Relaxed surfaces of PdSe (P42/m)

Miller indices refer to the conventional cell with roughly a = 6.8 Å, c = 7.0 Å. A slab's termination, or an adsorbate's site, needn't be the most stable one. Unless it was free, the lattice is the bulk crystal's, which may come from another functional.

A (210) slab with H added as an adsorbate (1 H, 48 Pd and 48 Se atoms), relaxed in RPBE with the first 59 atoms held:
97
Lattice="14.1284 0 0 0 15.4615 0 0 0 23.5569" pbc="T T F"
Se 4.615 7.353 5.918
Se 9.513 7.353 5.918
Se 2.229 7.31 5.991
Se 11.899 7.31 5.991
Se 1.746 14.122 6.205
Se 12.382 14.122 6.205
Se 5.187 14.238 6.369
Se 8.941 14.238 6.369
Pd 3.499 5.517 7.223
Pd 10.63 5.517 7.223
Pd 0 12.57 7.247
Pd 3.421 0.147 7.463
Pd 10.707 0.147 7.463
Pd 1.954 9.176 7.55
Pd 4.896 9.202 7.488
Pd 9.232 9.202 7.488
Pd 12.174 9.176 7.55
Pd 3.519 12.738 7.469
Pd 10.609 12.738 7.469
Pd 0 15.288 7.699
Pd 7.064 14.993 7.884
Pd 7.064 2.473 8.304
Se 5.385 4.349 8.347
Se 8.744 4.349 8.347
Pd 0 2.586 8.461
Se 1.685 4.426 8.488
Se 12.444 4.426 8.488
Se 5.143 11.344 8.693
Se 8.986 11.344 8.693
Se 1.824 11.351 8.705
Se 12.304 11.351 8.705
Pd 7.064 6.11 8.88
Se 5.197 0.844 9.011
Se 8.931 0.844 9.011
Pd 0 6.178 9.041
Se 1.794 0.922 9.15
Se 12.334 0.922 9.15
Se 5.47 7.896 9.501
Se 8.658 7.896 9.501
Se 1.597 7.943 9.68
Se 12.531 7.943 9.68
Pd 7.064 12.546 9.796
Pd 0 12.488 10.089
Pd 3.504 14.851 10.401
Pd 10.625 14.851 10.401
Pd 5.009 3.062 10.471
Pd 9.119 3.062 10.471
Pd 3.532 10.823 10.528
Pd 10.596 10.823 10.528
Pd 2.055 3.122 10.586
Pd 12.073 3.122 10.586
Pd 3.56 6.795 10.655
Pd 10.568 6.795 10.655
Pd 7.064 9.158 10.968
Pd 0 9.1 11.261
Se 5.467 13.703 11.377
Se 8.661 13.703 11.377
Se 1.594 13.75 11.556
Se 12.534 13.75 11.556
Se 5.27 5.256 11.899
Se 8.858 5.256 11.899
Pd 7.064 0.018 11.971
Se 1.869 5.33 12.041
Se 12.259 5.33 12.041
Pd 0 0.068 12.182
Se 1.934 10.284 12.359
Se 5.257 10.29 12.354
Se 8.872 10.29 12.354
Se 12.194 10.284 12.359
Se 5.385 1.76 12.556
Se 8.743 1.76 12.556
Pd 7.064 3.598 12.598
Se 1.698 1.813 12.716
Se 12.43 1.813 12.716
Pd 0 3.685 12.741
Pd 0 6.636 13.164
Pd 7.064 6.331 13.368
Pd 2.268 12.423 13.545
Pd 11.86 12.423 13.545
Pd 3.648 6.021 13.589
Pd 10.481 6.021 13.589
Pd 3.557 8.889 13.582
Pd 10.571 8.889 13.582
Pd 5.327 12.458 13.595
Pd 8.801 12.458 13.595
Pd 3.613 0.626 13.826
Pd 10.515 0.626 13.826
Pd 7.064 9.035 13.815
H 7.064 12.422 13.797
Se 1.88 7.394 14.677
Se 12.248 7.394 14.677
Se 5.315 7.505 14.861
Se 8.813 7.505 14.861
Se 4.961 14.375 15.13
Se 9.168 14.375 15.13
Se 2.587 14.224 15.152
Se 11.542 14.224 15.152

A (210) slab with H added as an adsorbate (1 H, 48 Pd and 48 Se atoms), relaxed in RPBE with the first 59 atoms held:
97
Lattice="14.1284 0 0 0 15.4615 0 0 0 23.5569" pbc="T T F"
Se 4.615 7.353 5.918
Se 9.513 7.353 5.918
Se 2.229 7.31 5.991
Se 11.899 7.31 5.991
Se 1.746 14.122 6.205
Se 12.382 14.122 6.205
Se 5.187 14.238 6.369
Se 8.941 14.238 6.369
Pd 3.499 5.517 7.223
Pd 10.63 5.517 7.223
Pd 0 12.57 7.247
Pd 3.421 0.147 7.463
Pd 10.707 0.147 7.463
Pd 1.954 9.176 7.55
Pd 4.896 9.202 7.488
Pd 9.232 9.202 7.488
Pd 12.174 9.176 7.55
Pd 3.519 12.738 7.469
Pd 10.609 12.738 7.469
Pd 0 15.288 7.699
Pd 7.064 14.993 7.884
Pd 7.064 2.473 8.304
Se 5.385 4.349 8.347
Se 8.744 4.349 8.347
Pd 0 2.586 8.461
Se 1.685 4.426 8.488
Se 12.444 4.426 8.488
Se 5.143 11.344 8.693
Se 8.986 11.344 8.693
Se 1.824 11.351 8.705
Se 12.304 11.351 8.705
Pd 7.064 6.11 8.88
Se 5.197 0.844 9.011
Se 8.931 0.844 9.011
Pd 0 6.178 9.041
Se 1.794 0.922 9.15
Se 12.334 0.922 9.15
Se 5.47 7.896 9.501
Se 8.658 7.896 9.501
Se 1.597 7.943 9.68
Se 12.531 7.943 9.68
Pd 7.064 12.546 9.796
Pd 0 12.488 10.089
Pd 3.504 14.851 10.401
Pd 10.625 14.851 10.401
Pd 5.009 3.062 10.471
Pd 9.119 3.062 10.471
Pd 3.532 10.823 10.528
Pd 10.596 10.823 10.528
Pd 2.055 3.122 10.586
Pd 12.073 3.122 10.586
Pd 3.56 6.795 10.655
Pd 10.568 6.795 10.655
Pd 7.064 9.158 10.968
Pd 0 9.1 11.261
Se 5.467 13.703 11.377
Se 8.661 13.703 11.377
Se 1.594 13.75 11.556
Se 12.534 13.75 11.556
Se 5.335 5.268 11.819
Pd 7.066 0.009 12.01
Se 8.947 5.249 11.985
Se 12.367 5.368 11.99
Se 1.952 5.312 12.097
Pd 0.001 0.069 12.172
Se 5.241 10.287 12.347
Se 8.886 10.344 12.312
Se 1.931 10.279 12.369
Se 12.172 10.299 12.39
Se 5.396 1.772 12.572
Se 8.757 1.752 12.567
Pd 7.095 3.609 12.627
Se 1.702 1.808 12.701
Se 12.45 1.837 12.708
Pd 0.044 3.683 12.733
Pd 0.132 6.571 13.249
Pd 7.067 6.373 13.326
Pd 5.132 12.461 13.507
Pd 9.01 12.482 13.522
Pd 3.785 5.999 13.592
Pd 10.623 6.135 13.556
Pd 3.577 8.892 13.59
Pd 2.187 12.431 13.562
Pd 11.945 12.452 13.57
Pd 10.447 8.976 13.665
Pd 3.59 0.659 13.832
Pd 10.565 0.666 13.836
Pd 7.204 9.092 13.819
Se 2.015 7.323 14.739
Se 12.405 7.644 14.701
Se 5.376 7.585 14.834
Se 8.817 7.414 14.852
Se 2.479 14.277 15.129
Se 4.866 14.33 15.063
Se 9.296 14.347 15.09
Se 11.684 14.297 15.145
H 12.13 6.819 15.921

A (210) slab with N added as an adsorbate (1 N, 48 Pd and 48 Se atoms), relaxed in RPBE with the first 59 atoms held:
97
Lattice="14.1284 0 0 0 15.4615 0 0 0 23.5569" pbc="T T F"
Se 4.615 7.353 5.918
Se 9.513 7.353 5.918
Se 2.229 7.31 5.991
Se 11.899 7.31 5.991
Se 1.746 14.122 6.205
Se 12.382 14.122 6.205
Se 5.187 14.238 6.369
Se 8.941 14.238 6.369
Pd 3.499 5.517 7.223
Pd 10.63 5.517 7.223
Pd 0 12.57 7.247
Pd 3.421 0.147 7.463
Pd 10.707 0.147 7.463
Pd 1.954 9.176 7.55
Pd 4.896 9.202 7.488
Pd 9.232 9.202 7.488
Pd 12.174 9.176 7.55
Pd 3.519 12.738 7.469
Pd 10.609 12.738 7.469
Pd 0 15.288 7.699
Pd 7.064 14.993 7.884
Pd 7.064 2.473 8.304
Se 5.385 4.349 8.347
Se 8.744 4.349 8.347
Pd 0 2.586 8.461
Se 1.685 4.426 8.488
Se 12.444 4.426 8.488
Se 5.143 11.344 8.693
Se 8.986 11.344 8.693
Se 1.824 11.351 8.705
Se 12.304 11.351 8.705
Pd 7.064 6.11 8.88
Se 5.197 0.844 9.011
Se 8.931 0.844 9.011
Pd 0 6.178 9.041
Se 1.794 0.922 9.15
Se 12.334 0.922 9.15
Se 5.47 7.896 9.501
Se 8.658 7.896 9.501
Se 1.597 7.943 9.68
Se 12.531 7.943 9.68
Pd 7.064 12.546 9.796
Pd 0 12.488 10.089
Pd 3.504 14.851 10.401
Pd 10.625 14.851 10.401
Pd 5.009 3.062 10.471
Pd 9.119 3.062 10.471
Pd 3.532 10.823 10.528
Pd 10.596 10.823 10.528
Pd 2.055 3.122 10.586
Pd 12.073 3.122 10.586
Pd 3.56 6.795 10.655
Pd 10.568 6.795 10.655
Pd 7.064 9.158 10.968
Pd 0 9.1 11.261
Se 5.467 13.703 11.377
Se 8.661 13.703 11.377
Se 1.594 13.75 11.556
Se 12.534 13.75 11.556
Se 5.451 5.307 11.317
Pd 7.064 0.02 12.028
Se 8.829 5.195 11.961
Se 12.322 5.352 11.995
Pd 14.124 0.07 12.179
Se 2.085 5.28 12.202
Se 12.231 10.326 12.339
Se 1.947 10.263 12.371
Se 5.25 10.281 12.358
Se 8.887 10.287 12.375
Se 5.374 1.765 12.595
Se 8.707 1.818 12.605
Se 1.685 1.816 12.697
Se 12.454 1.847 12.711
Pd 0.03 3.709 12.729
Pd 0.115 6.611 13.139
Pd 6.987 3.558 13.181
N 5.568 5.077 13.173
Pd 10.542 6.054 13.539
Pd 5.128 12.46 13.506
Pd 9.002 12.478 13.507
Pd 3.583 8.898 13.629
Pd 10.652 8.916 13.553
Pd 2.188 12.42 13.556
Pd 11.958 12.449 13.566
Pd 3.562 0.652 13.837
Pd 10.543 0.683 13.809
Pd 7.118 6.249 13.801
Pd 7.127 9.025 13.809
Pd 3.834 5.965 13.937
Se 12.345 7.408 14.604
Se 1.954 7.355 14.692
Se 8.941 7.598 14.918
Se 9.273 14.36 15.043
Se 5.358 7.682 15.087
Se 2.452 14.265 15.131
Se 4.839 14.327 15.061
Se 11.658 14.31 15.122

A (210) slab with N added as an adsorbate (1 N, 48 Pd and 48 Se atoms), relaxed in RPBE with the first 59 atoms held:
97
Lattice="14.1284 0 0 0 15.4615 0 0 0 23.5569" pbc="T T F"
Se 4.615 7.353 5.918
Se 9.513 7.353 5.918
Se 2.229 7.31 5.991
Se 11.899 7.31 5.991
Se 1.746 14.122 6.205
Se 12.382 14.122 6.205
Se 5.187 14.238 6.369
Se 8.941 14.238 6.369
Pd 3.499 5.517 7.223
Pd 10.63 5.517 7.223
Pd 0 12.57 7.247
Pd 3.421 0.147 7.463
Pd 10.707 0.147 7.463
Pd 1.954 9.176 7.55
Pd 4.896 9.202 7.488
Pd 9.232 9.202 7.488
Pd 12.174 9.176 7.55
Pd 3.519 12.738 7.469
Pd 10.609 12.738 7.469
Pd 0 15.288 7.699
Pd 7.064 14.993 7.884
Pd 7.064 2.473 8.304
Se 5.385 4.349 8.347
Se 8.744 4.349 8.347
Pd 0 2.586 8.461
Se 1.685 4.426 8.488
Se 12.444 4.426 8.488
Se 5.143 11.344 8.693
Se 8.986 11.344 8.693
Se 1.824 11.351 8.705
Se 12.304 11.351 8.705
Pd 7.064 6.11 8.88
Se 5.197 0.844 9.011
Se 8.931 0.844 9.011
Pd 0 6.178 9.041
Se 1.794 0.922 9.15
Se 12.334 0.922 9.15
Se 5.47 7.896 9.501
Se 8.658 7.896 9.501
Se 1.597 7.943 9.68
Se 12.531 7.943 9.68
Pd 7.064 12.546 9.796
Pd 0 12.488 10.089
Pd 3.504 14.851 10.401
Pd 10.625 14.851 10.401
Pd 5.009 3.062 10.471
Pd 9.119 3.062 10.471
Pd 3.532 10.823 10.528
Pd 10.596 10.823 10.528
Pd 2.055 3.122 10.586
Pd 12.073 3.122 10.586
Pd 3.56 6.795 10.655
Pd 10.568 6.795 10.655
Pd 7.064 9.158 10.968
Pd 0 9.1 11.261
Se 5.467 13.703 11.377
Se 8.661 13.703 11.377
Se 1.594 13.75 11.556
Se 12.534 13.75 11.556
Se 8.925 5.185 11.918
Pd 7.062 0.005 12.008
Se 1.851 5.355 12.027
Se 5.289 5.352 11.993
Se 12.26 5.42 12.093
Pd 0 0.078 12.171
Se 5.223 10.299 12.291
Se 12.226 10.297 12.321
Se 1.941 10.283 12.378
Se 8.893 10.293 12.427
Se 5.363 1.745 12.544
Se 8.734 1.768 12.574
Pd 7.015 3.592 12.574
Se 1.676 1.844 12.717
Se 12.446 1.836 12.7
Pd 14.112 3.726 12.702
Pd 0.012 6.696 13.197
Pd 7.121 6.304 13.451
Pd 5.123 12.449 13.503
Pd 9.002 12.493 13.525
Pd 3.583 6.03 13.642
Pd 3.577 8.903 13.631
Pd 2.178 12.434 13.565
Pd 11.946 12.421 13.56
Pd 10.475 5.984 13.704
Pd 10.682 8.975 13.703
Pd 3.568 0.655 13.827
Pd 10.557 0.674 13.825
Pd 6.898 9.105 13.855
N 8.768 6.573 14.674
Se 1.868 7.439 14.733
Se 12.301 7.402 14.759
Se 5.268 7.418 14.928
Se 2.457 14.284 15.132
Se 4.843 14.321 15.059
Se 11.667 14.282 15.118
Se 9.28 14.362 15.07
Se 8.809 8.306 15.177

A (210) slab with N added as an adsorbate (1 N, 48 Pd and 48 Se atoms), relaxed in RPBE with the first 59 atoms held:
97
Lattice="14.1284 0 0 0 15.4615 0 0 0 23.5569" pbc="T T F"
Se 4.615 7.353 5.918
Se 9.513 7.353 5.918
Se 2.229 7.31 5.991
Se 11.899 7.31 5.991
Se 1.746 14.122 6.205
Se 12.382 14.122 6.205
Se 5.187 14.238 6.369
Se 8.941 14.238 6.369
Pd 3.499 5.517 7.223
Pd 10.63 5.517 7.223
Pd 0 12.57 7.247
Pd 3.421 0.147 7.463
Pd 10.707 0.147 7.463
Pd 1.954 9.176 7.55
Pd 4.896 9.202 7.488
Pd 9.232 9.202 7.488
Pd 12.174 9.176 7.55
Pd 3.519 12.738 7.469
Pd 10.609 12.738 7.469
Pd 0 15.288 7.699
Pd 7.064 14.993 7.884
Pd 7.064 2.473 8.304
Se 5.385 4.349 8.347
Se 8.744 4.349 8.347
Pd 0 2.586 8.461
Se 1.685 4.426 8.488
Se 12.444 4.426 8.488
Se 5.143 11.344 8.693
Se 8.986 11.344 8.693
Se 1.824 11.351 8.705
Se 12.304 11.351 8.705
Pd 7.064 6.11 8.88
Se 5.197 0.844 9.011
Se 8.931 0.844 9.011
Pd 0 6.178 9.041
Se 1.794 0.922 9.15
Se 12.334 0.922 9.15
Se 5.47 7.896 9.501
Se 8.658 7.896 9.501
Se 1.597 7.943 9.68
Se 12.531 7.943 9.68
Pd 7.064 12.546 9.796
Pd 0 12.488 10.089
Pd 3.504 14.851 10.401
Pd 10.625 14.851 10.401
Pd 5.009 3.062 10.471
Pd 9.119 3.062 10.471
Pd 3.532 10.823 10.528
Pd 10.596 10.823 10.528
Pd 2.055 3.122 10.586
Pd 12.073 3.122 10.586
Pd 3.56 6.795 10.655
Pd 10.568 6.795 10.655
Pd 7.064 9.158 10.968
Pd 0 9.1 11.261
Se 5.467 13.703 11.377
Se 8.661 13.703 11.377
Se 1.594 13.75 11.556
Se 12.534 13.75 11.556
Se 5.26 5.242 11.911
Se 8.831 5.248 11.885
Pd 7.052 0.005 12.005
Se 1.848 5.331 12.027
Se 12.229 5.331 12.044
Pd 0 0.085 12.142
Se 5.239 10.249 12.302
Se 8.879 10.299 12.353
Se 12.204 10.292 12.361
Se 1.943 10.384 12.435
Se 5.338 1.723 12.595
Se 8.74 1.753 12.568
Pd 7.041 3.572 12.604
Se 12.447 1.829 12.714
Se 1.678 1.85 12.708
Pd 14.118 3.716 12.759
Pd 14.103 6.646 13.146
Pd 7.065 6.32 13.377
Pd 3.547 8.87 13.544
Pd 5.164 12.416 13.463
Pd 8.987 12.471 13.512
Pd 3.617 6.023 13.577
Pd 10.446 6.031 13.581
Pd 10.572 8.903 13.584
Pd 11.931 12.437 13.558
Pd 2.266 12.677 13.691
Pd 10.552 0.668 13.834
Pd 7.036 9.043 13.807
Pd 3.496 0.586 13.932
Se 1.85 7.413 14.65
Se 12.227 7.388 14.674
Se 5.314 7.474 14.848
Se 8.798 7.531 14.856
Se 4.758 14.181 15.093
Se 9.263 14.346 15.065
Se 11.647 14.278 15.133
Se 1.853 14.651 15.112
N 3.108 13.338 15.628

A (101) slab (24 Pd and 24 Se atoms), relaxed in r2SCAN+rVV10:
48
Lattice="6.7565 0 0 0 9.6797 0 0 0 28.4934" pbc="T T F"
Se 4.707 4.615 7.359
Pd 5.014 7.036 7.445
Se 5.261 9.413 7.391
Pd 3.525 1.015 8.536
Pd 6.624 3.795 8.557
Se 1.312 7.684 9.132
Se 2.057 2.871 9.245
Pd 0.027 0.077 9.305
Pd 3.331 4.943 9.392
Se 5.423 2.053 9.596
Se 4.614 6.954 9.746
Pd 3.093 8.664 10.548
Pd 0.007 6.228 10.659
Se 1.254 0.35 11.398
Se 2.081 5.185 11.464
Pd 1.775 2.748 11.675
Pd 4.938 2.434 11.976
Se 5.434 4.821 12.223
Se 4.644 9.676 12.181
Pd 6.732 8.667 13.005
Pd 3.592 6.201 13.109
Se 1.31 3.038 14.065
Se 2.069 7.885 14.059
Pd 3.378 0.248 14.247
Pd 0 5.087 14.247
Se 4.687 2.29 14.435
Se 5.447 7.137 14.429
Pd 3.164 3.974 15.384
Pd 0.024 1.508 15.489
Se 2.112 0.499 16.312
Se 1.322 5.353 16.271
Pd 1.818 7.741 16.517
Pd 4.982 7.427 16.818
Se 4.675 4.99 17.029
Se 5.503 0.145 17.095
Pd 6.75 3.947 17.834
Pd 3.664 1.511 17.946
Se 2.142 3.221 18.748
Se 1.334 8.122 18.898
Pd 3.425 5.232 19.101
Pd 6.729 0.418 19.188
Se 4.699 7.303 19.248
Se 5.444 2.491 19.362
Pd 0.133 6.38 19.937
Pd 3.232 9.159 19.957
Pd 1.742 3.139 21.048
Se 1.495 0.762 21.102
Se 2.05 5.56 21.134

A (111) slab (24 Pd and 24 Se atoms), relaxed in r2SCAN+rVV10 with the first 16 atoms held:
48
Lattice="9.5551 0 0 4.7776 8.4185 0 0 0 25.4633" pbc="T T F"
Pd 7.166 7.205 11.074
Se 7.173 4.848 11.692
Se 5.32 0.327 12.143
Se 9.013 0.334 12.133
Pd 10.551 2.262 12.138
Pd 4.778 4.423 12.057
Pd 10.848 6.414 12.221
Se 11.938 4.232 12.584
Pd 7.166 1.64 13.041
Se 7.173 7.467 13.497
Pd 3.782 1.018 13.943
Se 5.32 2.946 13.948
Se 9.013 2.953 13.938
Pd 8.262 5.285 13.86
Pd 4.778 7.276 14.024
Se 11.938 6.851 14.39
Pd 6.1 1.334 7.593
Se 11.968 7.617 7.731
Se 4.401 3.048 8.109
Se 10.068 2.915 8.152
Pd 9.683 7.331 8.516
Pd 1.157 0.649 8.601
Pd 5.978 4.851 8.555
Se 7.226 6.953 8.588
Pd 11.944 4.281 9.011
Se 7.166 1.74 9.711
Pd 8.516 3.731 9.889
Pd 13.098 8.004 9.886
Se 10.158 5.544 10.004
Se 4.186 5.631 9.984
Pd 4.75 1.632 10.146
Se 2.411 1.16 10.543
Pd 11.929 4.465 15.018
Se 2.364 2.104 15.538
Pd 9.584 1.661 15.963
Pd 6.006 3.672 16.142
Se 5.385 6.056 16.102
Se 8.966 6.064 16.116
Pd 10.568 7.968 16.238
Se 7.203 1.551 16.498
Pd 7.162 7.372 17.079
Pd 3.614 2.626 17.478
Pd 9.553 4.122 17.452
Se 11.929 4.775 17.498
Pd 13.152 6.888 17.486
Se 0.451 0.245 17.915
Se 4.223 0.353 17.951
Se 7.354 3.338 18.161

A (211) slab (32 Pd and 32 Se atoms), relaxed in r2SCAN+rVV10 with the first 22 atoms held:
64
Lattice="9.6797 0 0 -0.2476 11.802 0 0 0 24.9737" pbc="T T F"
Se 7.221 0.786 10.584
Pd 8.439 8.728 10.747
Pd 6.192 2.989 10.89
Se 0.428 4.705 11.023
Se 4.405 10.323 11.231
Se 5.274 5.149 11.648
Se 9.251 10.768 11.856
Pd 3.735 0.681 11.988
Pd 1.241 6.744 12.132
Se 2.706 2.884 12.294
Pd 0.271 2.885 12.68
Se 7.091 8.177 12.729
Pd 7.322 5.753 12.824
Pd 7.198 11.654 12.824
Se 7.552 3.328 12.919
Pd 4.693 8.62 12.969
Se 2.257 8.621 13.354
Pd 3.723 4.761 13.517
Pd 1.229 10.824 13.66
Se 5.392 0.738 13.793
Se 9.369 6.356 14.001
Se 0.558 1.182 14.418
Se 6.17 11.61 6.989
Se 6.936 4.383 7.249
Pd 7.112 1.992 7.872
Pd 4.702 5.012 7.863
Se 2.245 5.134 7.898
Pd 7.58 8.711 8.042
Se 5.159 8.59 8.112
Pd 8.308 11.421 8.144
Pd 4.462 0.766 8.26
Se 9.444 2.397 8.341
Pd 1.374 7.309 8.379
Se 0.125 9.488 8.703
Se 4.528 2.983 9.113
Pd 8.432 4.528 9.165
Pd 5.829 10.643 9.315
Se 7.49 6.795 9.512
Se 2.484 0.405 9.843
Pd 5.064 6.872 9.887
Pd 2.392 9.766 9.941
Pd 2.46 3.86 10.03
Pd 0.009 0.874 10.254
Se 2.713 7.398 10.287
Se 4.559 6.801 14.572
Pd 8.452 8.425 14.817
Pd 6.192 2.758 14.91
Se 7.353 10.706 15.154
Pd 4.911 10.583 15.463
Se 2.412 4.274 15.565
Pd 2.518 7.743 15.621
Pd 2.587 1.849 15.678
Pd -0.029 4.68 15.694
Se 2.525 11.208 15.78
Pd 8.302 1.15 15.936
Pd 0.053 10.724 16.112
Se 7.233 4.59 16.206
Pd 6.448 6.886 16.249
Se 0.384 8.437 16.649
Se 4.675 2.525 16.81
Pd 4.312 4.975 17.011
Se 5.332 8.851 17.234
Se 8.896 3.026 17.291
Se 3.581 7.22 17.736

A (123) slab (48 Pd and 48 Se atoms), relaxed in r2SCAN+rVV10:
96
Lattice="11.8046 0 0 -3.8672 14.6047 0 0 0 25.3031" pbc="T T F"
Se 1.634 8.642 7.177
Se 2.848 2.958 7.563
Se 1.064 6.434 7.869
Pd 4.923 4.171 7.989
Se -0.175 13.619 7.996
Se 7.059 5.232 8.228
Se 4.617 12.947 8.178
Se 5.59 8.363 8.443
Pd 2.215 13.61 8.388
Pd 3.269 7.327 8.545
Pd 7.031 13.086 8.642
Se 7.083 1.57 8.844
Se 0.316 0.557 8.86
Pd 5.358 10.734 8.915
Pd 8.046 9.465 8.974
Pd 2.755 1.022 9.072
Pd 10.223 2.028 9.11
Se -1.327 8.639 9.141
Pd 1.078 9.48 9.429
Se -2.979 11.691 9.448
Pd -0.795 6.278 9.511
Se -0.204 3.894 9.663
Pd 8.062 3.634 9.825
Pd 2.23 3.723 9.838
Pd 7.074 7.033 9.912
Pd 8.676 0.066 10.016
Se 3.258 10.437 10.142
Pd -0.692 12.54 10.126
Se 4.631 3.71 10.277
Pd 5.189 1.357 10.496
Se 1.532 13.495 10.674
Se 8.962 5.717 10.83
Se 3.38 6.876 10.906
Pd 0.809 0.285 11.284
Pd 7.173 11.27 11.301
Se 6.621 13.656 11.394
Se 8.938 2.079 11.52
Se 7.657 8.812 11.558
Pd -1.7 8.94 11.57
Pd 5.196 5.517 11.798
Se 0.714 9.043 11.824
Pd 4.27 8.959 11.81
Pd 3.331 12.297 11.779
Se 3.118 1.087 11.891
Pd -0.601 3.096 12.019
Se 1.553 4.216 12.159
Pd 1.282 6.646 12.185
Se -0.745 12.063 12.546
Se 5.222 11.002 12.757
Pd 7.061 1.815 13.118
Se 6.79 4.245 13.144
Pd 8.945 5.365 13.284
Se 5.225 7.373 13.412
Pd 3.148 2.944 13.506
Pd 1.145 10.768 13.524
Se 3.763 14.022 13.479
Pd 0.206 14.106 13.493
Pd 6.176 14.125 13.733
Se -3.181 14.254 13.745
Se -0.595 6.382 13.783
Se -2.145 9.41 13.909
Pd 7.534 8.176 14.019
Pd -2.697 11.796 14.002
Se 4.964 1.585 14.397
Se -0.618 2.744 14.473
Se 2.945 9.571 14.63
Pd 3.154 7.104 14.807
Se 3.712 4.75 15.026
Pd 5.168 10.526 15.177
Se 1.218 12.629 15.161
Pd -0.333 8.395 15.288
Pd 1.269 1.428 15.392
Pd 6.113 4.737 15.465
Pd 0.282 4.827 15.478
Se 8.548 4.567 15.64
Pd 9.138 2.183 15.793
Se 7.455 11.375 15.855
Pd 3.398 13.586 15.874
Pd 9.925 6.433 16.193
Pd 5.588 7.439 16.231
Se 5.803 14.426 16.162
Pd -3.57 13.601 16.33
Se 8.027 7.904 16.443
Pd -0.882 12.331 16.389
Se 1.261 6.891 16.459
Pd -2.555 9.979 16.661
Pd 5.075 1.134 16.759
Se 2.753 0.098 16.86
Pd 2.261 9.455 16.915
Se 1.284 3.229 17.075
Se -0.141 10.119 17.125
Pd 3.421 4.289 17.314
Se 4.652 9.446 17.307
Se 7.279 2.027 17.434
Se 5.495 5.503 17.74
Se 2.843 14.423 18.126

A (310) slab (40 Pd and 40 Se atoms), relaxed in r2SCAN+rVV10:
80
Lattice="6.9316 0 0 0 21.366 0 0 0 24.963" pbc="T T F"
Se 5.75 16.156 7.21
Se 1.195 16.202 7.281
Se 4.703 13.093 7.646
Se 2.33 13.114 7.66
Se 1.634 1.807 8.103
Pd 6.863 18.127 8.081
Pd 6.682 0.178 8.241
Se 4.91 1.835 8.316
Pd 3.554 11.301 8.822
Se 5.198 19.655 8.887
Se 5.139 6.176 9.021
Se 1.502 19.719 8.972
Pd 3.929 8.311 9.064
Pd 5.28 14.863 9.24
Pd 1.731 14.875 9.279
Se 1.645 9.976 9.53
Pd 6.738 2.631 9.613
Pd 0.378 5.248 9.598
Pd 6.73 7.954 9.552
Pd 2.326 3.496 9.749
Se 5.461 10.167 9.7
Pd 3.286 0.944 9.89
Se 2.119 6.871 9.926
Pd 3.35 18.389 9.908
Pd 0.193 11.77 10.372
Pd 6.76 20.374 10.699
Se 5.029 16.79 10.767
Se 1.773 16.776 10.869
Pd 3.786 5.303 10.963
Se 5.463 13.37 11.203
Se 1.784 13.379 11.25
Se 5.514 3.569 11.496
Pd 1.868 8.669 11.62
Pd 4.95 8.786 11.569
Se 1.744 0.176 11.685
Se 4.861 0.167 11.708
Se 2.015 3.952 12.11
Pd 6.822 17.769 12.099
Pd 3.634 12.083 12.218
Pd 0 5.341 12.481
Pd 3.466 16.024 12.481
Pd 3.298 19.966 12.745
Se 4.917 6.731 12.852
Pd 0.11 14.28 12.864
Pd 5.063 2.014 13.343
Se 2.071 10.516 13.255
Se 5.188 10.507 13.278
Pd 1.981 1.897 13.394
Se 1.417 7.114 13.467
Se 5.147 18.67 13.713
Se 1.468 18.679 13.76
Pd 3.145 5.38 14
Se 5.159 15.273 14.094
Se 1.903 15.259 14.196
Pd 0.172 11.675 14.264
Pd 6.739 20.279 14.591
Se 4.813 3.812 15.037
Pd 3.646 9.739 15.073
Pd 3.582 13.66 15.055
Pd 4.605 7.187 15.214
Se 1.471 0.516 15.263
Se 5.286 0.707 15.433
Pd 0.202 2.729 15.411
Pd 6.554 5.435 15.365
Pd 0.194 8.052 15.35
Pd 1.651 17.186 15.723
Pd 5.201 17.174 15.684
Pd 3.002 2.372 15.899
Se 1.793 4.507 15.942
Se 5.43 12.33 15.991
Se 1.734 12.394 16.076
Pd 3.378 20.748 16.141
Se 2.022 8.848 16.647
Pd 0.249 10.505 16.722
Se 5.298 8.876 16.86
Pd 0.069 13.922 16.882
Se 4.602 18.935 17.303
Se 2.228 18.956 17.317
Se 5.737 15.847 17.682
Se 1.182 15.893 17.753

A (112) slab (32 Pd and 32 Se atoms), relaxed in r2SCAN+rVV10 with the first 26 atoms held:
64
Lattice="9.5551 0 0 0 11.8046 0 0 0 25.9744" pbc="T T F"
Se 7.173 3.611 10.803
Se 2.395 9.68 11.033
Pd 2.389 0.304 11.237
Pd 4.778 3.256 11.237
Pd 2.389 6.207 11.237
Pd 0 9.158 11.237
Se 2.382 2.733 11.44
Se 7.16 8.803 11.67
Pd 8.56 5.32 11.88
Pd 6.071 10.981 12.055
Se 0.542 7.136 12.528
Se 4.235 7.146 12.52
Se 5.32 1.401 12.758
Se 9.013 1.411 12.751
Pd 3.484 9.37 13.224
Pd 0.995 3.226 13.398
Se 2.395 11.548 13.608
Se 7.173 5.813 13.839
Pd 7.166 2.34 14.042
Pd 4.778 5.291 14.042
Pd 7.166 8.242 14.042
Pd 0 11.193 14.042
Se 7.16 10.671 14.245
Se 2.382 4.935 14.475
Pd 3.782 1.453 14.685
Pd 1.293 7.114 14.86
Se 9.093 9.098 7.054
Se 5.683 8.285 7.528
Se 2.254 7.809 7.823
Se 7.036 1.768 8.315
Pd 1.33 9.961 8.439
Pd 7.272 9.967 8.412
Pd 6.807 4.15 8.476
Pd 9.524 7.166 8.491
Se 7.111 6.601 8.672
Se 2.349 0.768 8.797
Pd 4.758 1.245 8.986
Pd 3.941 8.898 9.25
Pd 1.158 2.852 9.398
Se 5.406 10.851 9.713
Se 9.003 11.042 9.721
Se 0.551 5.209 9.931
Se 4.214 5.246 9.898
Pd 8.291 1.478 10.405
Pd 5.787 7.005 10.681
Se 5.322 3.28 15.412
Se 9.067 3.328 15.363
Se 0.635 9.381 15.574
Se 4.217 9.412 15.586
Pd 8.43 5.627 15.894
Pd 4.745 7.227 16.373
Pd 5.927 10.977 16.385
Se 7.176 7.669 16.48
Se 2.392 2.024 16.66
Pd 2.476 4.44 16.799
Pd 9.519 1.353 16.873
Pd 2.424 10.334 16.926
Pd 7.224 3.091 16.952
Se 2.447 6.849 17.026
Pd 8.424 9.658 17.187
Pd 4.744 1.621 17.345
Se 7.184 0.794 17.766
Se 0.485 11.181 18.185
Se 4.316 11.217 18.252
